Relaxed point defects in AlSb (P63mc)

Each is one defect in a periodic cell, named by the atoms that it adds and removes. Nearby atoms may have rearranged, and its site needn't be the most stable one. Unless it was free, the lattice is the bulk crystal's, which may come from another functional.

One interstitial H atom (Al24HSb24, charge +1), loosely relaxed in r2SCAN+rVV10:
49
Lattice="8.6787 0 -7.1564 -4.3394 7.516 -7.1564 4.3394 7.516 7.1564" pbc="T T T"
H 5.699 9.721 -11.42
Al 4.36 5.02 -10.727
Al 2.151 8.705 -10.69
Sb 4.315 5.01 -8.064
Sb 2.141 8.754 -8.043
Sb 6.478 8.789 -8.045
Al 2.146 6.246 -7.153
Al 6.472 6.271 -7.168
Al 4.293 10.047 -7.184
Al 8.67 10.027 -7.168
Sb 8.407 2.724 -4.616
Sb 4.392 2.54 -4.495
Sb -2.166 6.259 -4.528
Sb 2.199 6.28 -4.488
Sb 6.486 6.349 -4.5
Sb 8.727 10.046 -4.502
Sb 0.13 10.08 -4.507
Sb 4.384 10.07 -4.512
Sb 6.54 13.771 -4.509
Al 2.209 1.299 -3.574
Al 0.024 5.034 -3.613
Al 4.369 5.04 -3.573
Al 8.668 5.176 -3.563
Al 2.264 8.778 -3.581
Al 6.55 8.838 -3.585
Al 4.357 12.562 -3.589
Al -1.822 8.64 -3.488
Sb -0.035 5.061 -0.95
Sb 2.138 1.269 -0.891
Sb 4.326 5.015 -0.906
Sb 8.641 5.035 -0.908
Sb 2.156 8.773 -0.914
Sb 6.479 8.783 -0.917
Sb 10.791 8.755 -0.948
Sb -0.027 12.527 -0.915
Sb 4.319 12.532 -0.919
Al -0.073 2.537 -0.145
Al 4.315 2.512 -0.017
Al 2.149 6.263 -0.03
Al 6.476 6.287 0.003
Al 10.827 6.263 -0.021
Al 4.316 10.029 -0.011
Al 8.647 10.019 -0.015
Al 2.145 13.781 -0.043
Sb 2.202 6.277 2.639
Sb 6.535 6.315 2.673
Sb 4.38 10.046 2.658
Al 2.21 8.783 3.542
Al 4.374 5.06 3.582

One interstitial H atom (Al24HSb24, charge -1), loosely relaxed in r2SCAN+rVV10:
49
Lattice="8.6787 0 -7.1564 -4.3394 7.516 -7.1564 4.3394 7.516 7.1564" pbc="T T T"
H 4.684 7.708 -13.604
Al 4.393 5.07 -10.703
Al 2.253 8.782 -10.708
Sb 4.293 5.051 -8.033
Sb 2.213 8.721 -8.03
Sb 6.563 8.761 -7.993
Al 4.382 2.534 -7.186
Al 6.553 6.214 -7.174
Al 0.107 10.077 -7.152
Al 2.035 6.194 -7.144
Al 4.363 9.987 -7.122
Al 8.773 1.922 -6.991
Al -2.644 6.641 -6.972
Sb 4.453 2.549 -4.516
Sb 2.204 6.279 -4.458
Sb 6.569 6.31 -4.489
Sb 0.06 10.055 -4.477
Sb 8.755 10.077 -4.468
Sb 6.545 13.798 -4.48
Sb 8.763 2.538 -4.41
Sb -2.086 6.303 -4.389
Sb 4.396 10.075 -4.445
Al 2.259 1.302 -3.692
Al 4.405 5.049 -3.583
Al 8.731 5.059 -3.574
Al 2.23 8.792 -3.565
Al 6.581 8.813 -3.577
Al 0.068 5.014 -3.465
Al -2.095 8.804 -3.498
Al 4.389 12.572 -3.467
Sb 2.361 1.36 -1.054
Sb 8.604 4.966 -0.907
Sb 4.325 5.056 -0.907
Sb 2.181 8.726 -0.892
Sb 10.817 8.7 -0.948
Sb 6.52 8.82 -0.9
Sb -0.076 12.517 -0.93
Sb -0.05 4.744 -0.804
Sb 4.079 12.632 -0.808
Al 2.056 6.185 -0.037
Al 10.761 6.21 -0.013
Al 6.483 6.305 -0.01
Al 0.051 10.034 0.018
Al 4.326 10.094 -0.042
Sb 2.218 6.29 2.644
Sb 4.406 10.071 2.639
Sb 6.577 6.285 2.658
Al 2.253 8.793 3.544
Al 4.394 5.053 3.561

One interstitial H atom (Al24HSb24, atomic moments summing to 0.4 μB), loosely relaxed in r2SCAN+rVV10:
49
Lattice="8.6787 0 -7.1564 -4.3394 7.516 -7.1564 4.3394 7.516 7.1564" pbc="T T T"
H 5.521 9.46 -11.259
Al 4.398 5.046 -10.733
Sb 4.346 5.01 -8.063
Sb 2.162 8.766 -8.07
Sb 6.531 8.761 -8.046
Al 8.601 2.546 -7.27
Al 2.17 6.258 -7.174
Al 4.344 10.023 -7.208
Al 6.511 6.259 -7.148
Sb 8.164 2.848 -4.702
Sb 4.273 2.527 -4.478
Sb -2.105 6.248 -4.514
Sb 2.229 6.293 -4.504
Sb 6.505 6.377 -4.484
Sb 0.141 10.069 -4.499
Sb 4.399 10.098 -4.531
Sb 8.716 10.067 -4.501
Sb 6.563 13.812 -4.497
Al 6.419 1.256 -3.572
Al 0.063 5.028 -3.624
Al 4.388 5.034 -3.587
Al 8.674 5.161 -3.573
Al 2.282 8.799 -3.599
Al 6.534 8.867 -3.591
Al 4.38 12.582 -3.6
Al 2.134 1.28 -3.547
Al -1.874 8.679 -3.522
Sb -0.006 5.052 -0.966
Sb 10.8 8.754 -0.953
Sb 2.14 1.265 -0.866
Sb 4.339 5.009 -0.913
Sb 8.665 5.024 -0.913
Sb 2.178 8.773 -0.925
Sb 6.496 8.784 -0.922
Sb -0.008 12.529 -0.914
Sb 4.336 12.531 -0.923
Al 4.337 2.504 -0.006
Al 2.167 6.261 -0.028
Al 6.493 6.281 -0.006
Al 10.842 6.265 -0.014
Al 0.009 10.023 -0.01
Al 4.333 10.023 -0.007
Al 8.661 10.019 0.002
Al 2.164 13.776 -0.019
Sb 2.214 6.278 2.643
Sb 6.537 6.312 2.669
Sb 4.339 10.038 2.664
Al 2.178 8.784 3.542
Al 4.388 5.043 3.575
